Relaxed structures: amorphous Ba50Hf34Zr16 oxide

A learned potential made each cell by melting and quenching, and DFT then relaxed it at 0 K.

A cell of the glass, with its volume free (Ba20Hf14O60Zr6), relaxed in r2SCAN+rVV10:
100
Lattice="11.9586 0 0 0 11.9586 0 0 0 11.9586" pbc="T T T"
Zr 10.533 5.54 0.017
O 8.748 11.829 0.091
O 11.21 10.96 0.239
O 1.7 8.811 0.279
O 6.64 9.932 0.26
Ba 1.64 11.419 0.432
Ba 4.309 8.691 0.543
Ba 4.708 4.628 0.674
Hf 4.855 0.735 1.026
O 10.795 3.768 1.003
O 0.329 6.339 0.966
O 4 11.046 1.544
Hf 7.691 10.979 1.599
O 6.751 0.77 1.702
Ba 11.042 8.831 1.722
O 9.555 6.126 1.894
Ba 10.747 1.059 2.24
O 2.359 3.804 2.193
O 6.504 6.135 2.272
O 4.626 2.246 2.363
O 8.212 8.752 2.397
O 8.779 2.713 2.533
O 1.578 0.942 2.703
O 3.784 7.311 2.686
Hf 9.886 4.276 2.853
O 9.359 11.023 2.884
Hf 2.834 2.3 3.318
Ba 1.426 5.907 3.276
Hf 8.147 6.86 3.277
O 6.772 10.749 3.605
Zr 5.116 6.449 3.84
O 11.522 4.145 3.925
O 0.362 8.224 3.904
Ba 6.653 2.747 3.956
O 8.537 5.054 4.169
Zr 8.595 9.808 4.331
O 4.542 4.625 4.387
Ba 2.963 9.17 4.413
O 9.487 7.925 4.607
O 6.771 7.37 4.7
O 4.35 0.93 4.925
O 10.956 1.656 4.97
Ba 0.736 11.832 5.068
O 1.976 2.303 5.236
O 10.415 10.354 5.316
Zr 6.007 11.474 5.321
O 4.086 7.03 5.551
Hf 11.343 8.638 5.597
Hf 0.024 3.222 5.712
O 1.694 4.857 5.875
O 7.09 1.107 5.962
O 4.668 10.217 6.069
O 7.621 10.305 6.086
O 1.097 9.391 6.211
Zr 3.586 5.115 6.33
Zr 3.473 1.511 6.632
Ba 8.862 5.979 6.62
O 10.872 4.453 6.814
Ba 9.543 0.338 6.869
O 4.32 3.332 6.944
Ba 6.034 8.322 7.01
O 2.013 0.228 7.23
O 10.698 7.776 7.362
O 11.873 2.039 7.514
Ba 0.643 5.933 8.029
O 3.141 6.084 8.067
O 4.628 0.76 8.194
Ba 6.56 2.419 8.163
O 5.88 6.029 8.34
O 8.152 4.282 8.363
Ba 2.284 9.71 8.387
Hf 0.864 0.91 8.85
O 11.564 11.296 8.882
Ba 10.32 3.327 9.159
O 2.345 2.401 9.267
O 8.559 7.132 9.262
Hf 10.256 8.229 9.385
O 4.52 8.593 9.375
O 8.922 0.971 9.503
Hf 4.377 6.682 9.558
O 0.425 8.046 9.571
Hf 7.235 5.339 9.769
O 9.384 9.93 9.822
Ba 6.928 10.919 9.898
Hf 3.753 1.201 10.009
O 2.433 11.736 9.976
O 6.19 3.766 10.501
O 11.856 5.224 10.468
O 11.712 1.384 10.591
Hf 10.326 11.681 10.556
O 5.547 0.739 11.018
O 2.905 6.331 11.031
O 5.818 6.462 11.031
O 8.743 5.005 11.164
Hf 1.107 7.224 11.302
O 10.458 7.583 11.344
Ba 1.264 3.336 11.817
Ba 7.965 2.34 11.884
O 3.321 1.718 11.951
Ba 7.842 7.722 11.953

A cell of the glass, with its volume free (Ba20Hf13O60Zr7), relaxed in r2SCAN+rVV10:
100
Lattice="11.9716 0 0 0 11.9716 0 0 0 11.9716" pbc="T T T"
Hf 11.806 5.501 0.099
O 6.05 3.6 0.282
Zr 8.569 7.396 0.43
O 2.222 11.182 0.524
Ba 9.478 11.684 0.511
O 3.602 7.61 0.633
Ba 8.728 3.69 0.659
Ba 4.919 9.846 0.686
Ba 0.41 9.298 0.827
O 4.926 0.545 0.948
O 2.531 2.22 1.241
O 9.999 6.221 1.248
O 0.728 6.829 1.427
O 8.204 1.469 1.53
Ba 5.509 5.731 1.63
O 11.917 4.336 1.835
O 7.277 7.918 1.757
Zr 1.947 3.882 2.076
O 10.933 11.063 2.536
Ba 5.923 1.991 2.76
Ba 1.508 0.355 2.943
O 7.551 4.26 2.983
O 3.492 4.832 3.054
Zr 11.528 6.265 3.065
O 5.039 9.045 3.104
Ba 2.75 7.491 3.168
O 11.472 8.3 3.377
Ba 9.767 2.095 3.74
Hf 6.913 8.611 3.677
Hf 10.013 9.709 3.685
O 8.012 10.4 3.684
O 1.693 2.988 3.777
O 2.558 10.069 3.751
O 10.195 5.065 4.013
O 6.41 6.663 4.077
O 8.856 7.81 4.131
Zr 8.25 5.649 4.178
O 1.039 5.757 4.285
O 5.074 11.786 4.56
Hf 4.217 9.908 4.85
O 7.821 1.361 5.091
Zr 2.905 4.134 5.086
O 2.043 0.613 5.342
O 10.446 10.222 5.441
Zr 7.073 11.551 5.45
O 4.356 2.771 5.478
O 6.196 9.3 5.509
O 11.134 1.897 5.807
O 3.472 8.179 5.763
Ba 0.963 9.99 5.784
O 8.122 5.2 6.083
Hf 3.918 0.783 6.232
Ba 11.414 4.592 6.219
O 1.658 3.49 6.477
Ba 5.922 6.744 6.497
O 3.5 5.573 6.563
Hf 0.883 1.525 6.744
Ba 9.317 8.311 6.72
O 3.688 10.751 6.703
O 5.859 0.587 6.976
Ba 6.62 3.01 6.979
O 8.026 10.772 6.968
Hf 2.968 7.317 7.553
O 0.331 11.779 7.59
O 2.8 1.32 7.77
O 11.09 6.621 7.76
O 1.423 8.571 7.833
Ba 9.891 0.268 7.914
O 11.857 2.636 8.432
Ba 5.746 10.436 8.382
O 4.563 7.879 8.717
O 7.621 8.153 8.655
O 6.641 5.552 8.771
Ba 2.786 3.665 8.874
O 2.018 6.273 9.051
Hf 0.053 7.685 9.141
O 10.527 9.127 9.059
Ba 9.36 5.136 9.153
Ba 2.079 10.988 9.17
O 5.158 2.92 9.358
Hf 6.198 7.182 9.866
O 7.892 3.256 10.028
Hf 8.705 9.341 9.969
O 8.147 11.157 9.974
Hf 11.923 2.204 10.32
Hf 6.156 4.218 10.367
O 4.299 11.657 10.393
O 1.834 1.657 10.542
O 10.806 0.686 10.583
O 11.007 6.632 10.604
O 4.731 5.907 10.705
O 1.45 8.236 10.687
Ba 6.519 1.065 10.913
Hf 2.783 6.724 11.048
O 11.066 3.827 11.148
O 6.969 8.647 11.07
O 7.571 6.051 11.234
O 1.842 5.088 11.732
O 9.564 9.04 11.809
Zr 3.227 0.735 11.853

A cell of the glass, with its volume free (Ba20Hf14O60Zr6), relaxed in r2SCAN+rVV10:
100
Lattice="12.0299 0 0 0 12.0299 0 0 0 12.0299" pbc="T T T"
Ba 5.394 8.71 0.419
Ba 9.893 8.861 0.386
O 0.236 10.423 0.467
O 7.22 11.08 0.451
Ba 4.741 0.207 0.747
Ba 10.632 3.823 0.692
Zr 1.875 2.256 0.974
O 8.183 1.862 1.074
O 1.908 0.269 1.346
O 7.416 4.531 1.441
Zr 11.662 0.016 1.523
Ba 3.409 5.513 1.537
O 1.743 8.244 1.607
Hf 7.642 6.542 1.746
O 9.681 6.607 1.708
O 9.601 11.369 1.753
O 0.008 2.029 1.867
O 3.832 10.279 1.977
Zr 1.845 10.11 2.239
O 5.656 6.77 2.289
O 7.714 8.846 2.384
Hf 7.785 10.791 2.44
O 2.541 3.218 2.518
Zr 8.021 2.975 2.701
O 0.117 5.435 2.678
O 6.25 0.007 2.954
O 9.642 4.021 3.172
O 0.075 11.153 3.23
Hf 10.45 5.937 3.444
O 7.824 6.223 3.945
O 6.491 2.761 3.986
Ba 1.643 7.115 3.979
Ba 0.209 3.158 4.116
O 3.895 5.749 4.087
O 2.174 9.621 4.203
O 8.786 1.627 4.284
Hf 5.747 6.454 4.338
Ba 4.574 10.351 4.398
O 7.971 10.999 4.537
O 10.869 7.522 4.631
Hf 6.972 0.82 4.75
Ba 4.046 3.245 4.686
Ba 10.45 11.786 5.115
O 5.731 8.183 5.218
O 4.901 0.758 5.306
O 10.885 5.037 5.327
Ba 8.477 8.502 5.38
Ba 8.453 4.295 5.81
O 0.237 1.302 5.961
O 6.045 5.303 6.051
O 1.829 3.788 6.208
O 1.188 7.061 6.54
Hf 11.052 6.633 6.588
Ba 0.987 9.834 6.612
O 7.063 0.917 6.86
O 9.153 6.41 7.056
O 10.799 8.668 7.103
Hf 5.061 0.972 7.274
Zr 1.351 2.107 7.326
O 4.735 2.963 7.312
Zr 1.866 5.43 7.47
O 2.842 0.807 7.696
Ba 5.465 8.347 7.702
O 4.764 10.954 7.75
O 3.797 6.003 7.784
Hf 5.696 4.636 7.892
O 10.587 11.314 7.895
O 11.886 5.24 7.996
O 8.003 9.135 8.231
Ba 9.313 1.909 8.413
O 7.459 3.987 8.433
Hf 9.878 9.594 8.692
O 11.904 2.299 8.769
O 2.167 3.465 8.826
O 1.917 10.038 9.039
O 5.846 6.33 9.213
Hf 3.405 11.293 9.306
O 4.941 1.107 9.457
O 1.826 5.864 9.624
Ba 8.66 6.332 9.577
Ba 6.853 11.106 9.575
Hf 0.227 4.087 9.719
O 4.673 4.101 9.912
Hf 3.894 5.918 9.865
Hf 3.469 2.373 9.983
O 10.699 8.34 10.02
Ba 0.006 11.845 10.063
O 10.385 4.316 10.27
O 2.428 0.691 10.424
O 7.973 1.283 10.382
O 9.365 10.812 10.481
O 4.548 10.412 10.63
Ba 1.286 8.256 11.002
Ba 6.854 3.381 11.186
O 3.741 7.012 11.443
O 0.991 3.505 11.534
O 10.71 0.971 11.847
Hf 8.848 0.287 11.868
O 7.575 7.242 11.939
O 3.754 2.59 11.965

A cell of the glass, with its volume free (Ba20Hf13O60Zr7), relaxed in r2SCAN+rVV10:
100
Lattice="11.9185 0 0 0 11.9185 0 0 0 11.9185" pbc="T T T"
O 8.052 10.107 0.108
Ba 11.53 4.951 0.251
O 3.051 9.973 0.281
Ba 5.273 8.277 0.369
O 6.577 5.755 0.606
O 7.973 0.783 0.679
Ba 11.843 0.057 0.799
O 3.247 1.04 0.861
O 2.967 6.938 1.157
Ba 5.738 2.045 1.309
O 8.477 7.588 1.349
O 5.841 11.135 1.266
O 11.075 8.196 1.626
Zr 3.736 11.209 1.701
O 9.399 4.242 1.79
O 1.425 4.346 1.753
O 9.813 10.455 1.949
Hf 7.919 11.124 2.032
Zr 8.026 5.729 2.124
O 4.244 4.055 2.241
Hf 2.785 5.54 2.47
Ba 1.474 8.688 2.531
O 1.679 11.305 2.678
O 10.732 1.891 2.795
O 7.094 3.686 2.792
Ba 1.987 2.117 2.877
Hf 9.596 8.411 2.923
Hf 8.901 2.576 3.137
O 3.831 9.8 3.288
O 7.955 0.754 3.424
O 7.778 9.567 3.523
O 4.09 0.545 3.688
Hf 5.503 4.568 3.734
O 6.759 6.152 3.72
O 9.495 6.527 3.694
O 1.483 6.439 3.823
Ba 11.502 4.574 3.961
O 4.071 5.973 4.152
Ba 11.101 11.774 4.364
Ba 5.3 8.297 4.645
O 10.274 9.356 4.558
Hf 2.686 11.208 4.555
O 2.272 3.87 4.673
O 9.262 3.362 4.881
O 1.416 0.718 5.109
O 1.599 9.563 5.209
O 5.619 3.561 5.408
Hf 2.453 5.633 5.536
Ba 5.871 0.631 5.577
Hf 8.411 9.887 5.558
Ba 8.299 5.785 6.05
Ba 11.577 7.963 6.134
O 6.535 10.09 6.141
O 0.6 5.535 6.332
O 9.298 11.485 6.342
O 3.094 7.466 6.441
O 3.534 11.016 6.465
O 8.696 8.302 6.655
Ba 2.401 2.184 6.869
Hf 2.542 9.364 7.049
O 3.347 4.805 7.235
Ba 9.401 2.112 7.281
Zr 5.374 4.13 7.346
O 5.633 6.167 7.383
O 4.965 1.969 7.761
O 11.907 3.158 7.752
O 10.595 6.511 7.925
O 7.239 3.45 7.963
O 0.927 9.579 8.127
Zr 0.234 5.104 8.37
Hf 3.714 6.662 8.393
Ba 6.673 8.573 8.493
O 3.695 8.702 8.633
Ba 10.434 10.589 8.727
O 1.766 6.503 8.86
O 10.609 1.116 9.323
O 1.967 1.348 9.445
Zr 6.203 2.153 9.392
O 4.94 4.019 9.464
O 7.651 0.683 9.571
O 7.697 6.115 9.566
Hf 9.63 6.602 9.616
Hf 0.284 2.271 9.652
O 10.42 4.684 9.773
O 9.056 8.593 9.9
Ba 3.502 11.266 9.882
O 1.149 4.156 9.955
O 4.79 6.655 10.173
O 5.782 10.075 10.322
Zr 6.265 5.256 10.594
Ba 1.366 8.33 10.646
O 5.298 0.972 10.788
O 6.86 3.319 11.005
O 10.864 7.175 11.076
Hf 6.849 11.49 11.112
Ba 9.246 2.457 11.214
O 11.268 10.067 11.16
Ba 3.038 3.207 11.26
O 11.893 2.317 11.626
Zr 9.824 8.918 11.862

A cell of the glass, with its volume free (Ba20Hf14O60Zr6), relaxed in r2SCAN+rVV10:
100
Lattice="11.8888 0 0 0 11.8888 0 0 0 11.8888" pbc="T T T"
Zr 3.518 9.238 0.018
O 7.212 0.153 0.171
O 6.468 5.497 0.345
O 9.991 10.605 0.31
O 3.473 5.168 0.784
O 4.967 10.564 0.793
O 9.865 4.348 0.894
O 1.922 10.275 0.931
Hf 4.993 6.52 1.111
O 11.838 7.285 1.106
O 0.585 4.358 1.22
Zr 1.63 6.198 1.319
O 5.441 1.649 1.398
Ba 7.343 3.373 1.353
O 3.095 7.795 1.403
Ba 9.134 6.7 1.504
O 10.657 1.518 1.828
Zr 2.813 11.852 1.908
Hf 9.553 11.595 1.952
O 1.812 1.555 2.153
O 6.484 7.728 2.168
Hf 6.456 0.052 2.279
O 7.83 10.4 2.274
Zr 10.984 3.527 2.464
O 8.112 1.159 2.647
Ba 0.492 9.01 2.972
Ba 3.264 3.508 3.131
O 4.723 5.988 3.12
O 4.554 11.82 3.106
O 7.703 5.157 3.17
O 1.526 6.238 3.399
O 10.513 10.746 3.385
O 10.419 5.449 3.455
Ba 4.439 9.279 3.527
O 2.131 10.781 3.788
O 9.485 2.994 3.919
Hf 6.489 6.59 3.874
O 0.44 3.688 4.095
Ba 0.036 0.964 4.32
O 6.004 2.4 4.362
O 6.8 11.791 4.465
Hf 8.058 1.694 4.67
Hf 8.933 4.888 4.817
Hf 0.123 5.65 4.89
Ba 8.536 9.646 4.864
Zr 4.909 0.698 5.036
O 2.906 1.112 5.129
O 8.198 6.82 5.247
O 11.617 7.749 5.238
O 5.85 8.076 5.152
Ba 3.439 6.465 5.439
O 3.831 3.843 5.477
O 5.957 5.485 5.593
O 4.505 10.706 5.725
O 9.146 0.464 5.788
O 7.873 3.398 5.914
Zr 2.467 11.104 5.932
Hf 5.673 3.59 6.119
O 10.406 5.135 6.166
O 0.442 11.084 6.362
O 1.348 5.518 6.463
O 2.23 9.068 6.506
Hf 0.144 9.03 6.693
O 5.643 1.426 6.849
Ba 1.775 2.981 6.852
Hf 6.538 7.052 6.937
O 11.442 1.717 7.023
O 10.129 9.829 6.982
Hf 10.582 11.887 7.483
O 3.147 0.092 7.681
O 7.198 8.761 7.738
Ba 7.249 11.393 7.661
O 4.752 6.95 7.84
Ba 9.661 3.374 7.958
O 4.97 3.594 7.992
O 7.516 5.734 8.078
Ba 9.593 7.199 8.102
Ba 4.45 9.516 8.191
O 0.135 8.112 8.413
O 9.065 0.88 8.551
Hf 4.499 1.709 8.636
Ba 2.118 6.675 8.824
O 2.698 2.301 9.181
O 11.303 11.38 9.297
O 5.288 11.795 9.53
Ba 5.732 5.199 9.784
Ba 1.792 11.759 9.761
O 2.641 9.195 10.146
O 11.155 3.532 10.161
O 5.273 2.421 10.44
O 10.088 6.562 10.699
Ba 10.001 1.061 10.852
Ba 11.658 8.938 10.926
O 1.209 5.851 11.027
Hf 11.229 5.06 11.342
O 5.023 7.898 11.421
Hf 5.31 0.699 11.457
Ba 2.407 3.079 11.548
O 3.295 0.589 11.806
Ba 7.25 9.42 11.886

A cell of the glass, with its volume free (Ba20Hf14O60Zr6), relaxed in r2SCAN+rVV10:
100
Lattice="12.0617 0 0 0 12.0617 0 0 0 12.0617" pbc="T T T"
O 11.701 4.937 0.042
Ba 6.021 11.683 0.071
O 2.538 5.678 0.208
O 0.498 11.977 0.233
O 6.016 5.921 0.265
O 1.898 3.017 0.37
O 3.457 0.39 0.665
O 4.569 3.061 0.785
O 2.054 9.453 0.831
O 6.201 9.311 0.883
Hf 3.288 4.354 1.525
Ba 10.778 6.548 1.913
O 8.248 6.861 1.907
Ba 9.264 11.517 1.935
O 10.173 1.831 1.952
Zr 6.551 5.911 2.143
O 7.366 1.179 2.332
Ba 0.744 1.489 2.488
O 7.105 4.05 2.652
O 4.383 5.612 2.686
O 3.944 8.545 2.733
Hf 2.007 9.252 2.766
Hf 5.997 9.317 2.823
Ba 4.6 1.344 2.942
Zr 8.665 2.688 3.007
O 2.563 3.348 3.041
O 9.999 4.317 3.233
O 0.19 8.519 3.159
O 7.837 9.752 3.39
O 6.095 7.36 3.626
O 1.689 11.015 3.615
O 5.333 11.02 3.621
Zr 4.073 7.023 4.347
O 10.424 11.735 4.278
O 0.95 5.506 4.363
O 0.354 2.887 4.729
O 2.329 8.15 4.653
Zr 11.204 4.546 4.752
O 10.661 6.592 4.773
Zr 12.035 10.814 4.844
O 8.47 2.311 4.924
Ba 8.375 7.728 4.858
Ba 7.638 11.753 5.04
Hf 2.265 3.8 5.051
Hf 0.417 7.425 5.062
Ba 5.974 3.908 5.333
O 3.662 2.44 5.367
O 3.669 5.326 5.403
Ba 3.738 10.503 5.669
O 4.826 8.098 5.856
O 11.67 9.15 5.86
O 0.523 12.03 6.191
Ba 10.573 1.548 6.443
O 8.224 9.699 6.551
O 10.745 4.236 6.709
O 6.795 6.125 6.748
O 1.579 3.946 7.035
O 0.603 6.855 6.987
Hf 5.825 7.661 7.605
O 7.828 0.279 7.733
O 6.163 3.223 7.732
O 4.653 0.638 7.84
O 5.448 9.801 7.82
Ba 1.985 1.273 7.861
Ba 10.371 8.584 7.93
O 2.786 10.587 7.914
Hf 0.176 5.105 7.969
Ba 8.429 4.517 8.125
Ba 3.885 4.618 8.235
Hf 7.42 10.233 8.283
Hf 6.266 1.512 8.687
O 10.551 6.21 8.69
Ba 2.117 8.272 8.673
O 7.389 8.237 8.813
O 4.514 7.014 8.864
O 10.78 1.014 9.05
Hf 4.288 11.075 9.049
O 1.574 5.817 9.405
O 9.16 10.392 9.361
Hf 9.043 0.407 9.571
O 7.999 2.157 9.697
O 11.725 4.058 9.696
O 6.388 11.507 9.688
O 2.602 3.204 9.956
O 2.887 0.371 10.139
O 1.026 9.954 10.276
O 5.273 1.949 10.449
Hf 10.51 5.69 10.624
O 8.687 5.077 10.73
O 3.958 10.086 10.787
Zr 1.384 4.556 10.996
Hf 3.444 1.963 11.365
O 10.33 7.494 11.42
Ba 7.71 7.646 11.377
Ba 10.996 10.033 11.357
O 9.222 0.147 11.523
Ba 11.184 2.023 11.511
Hf 2.139 11.031 11.559
Ba 7.017 3.381 11.823
Ba 4.038 7.813 11.99
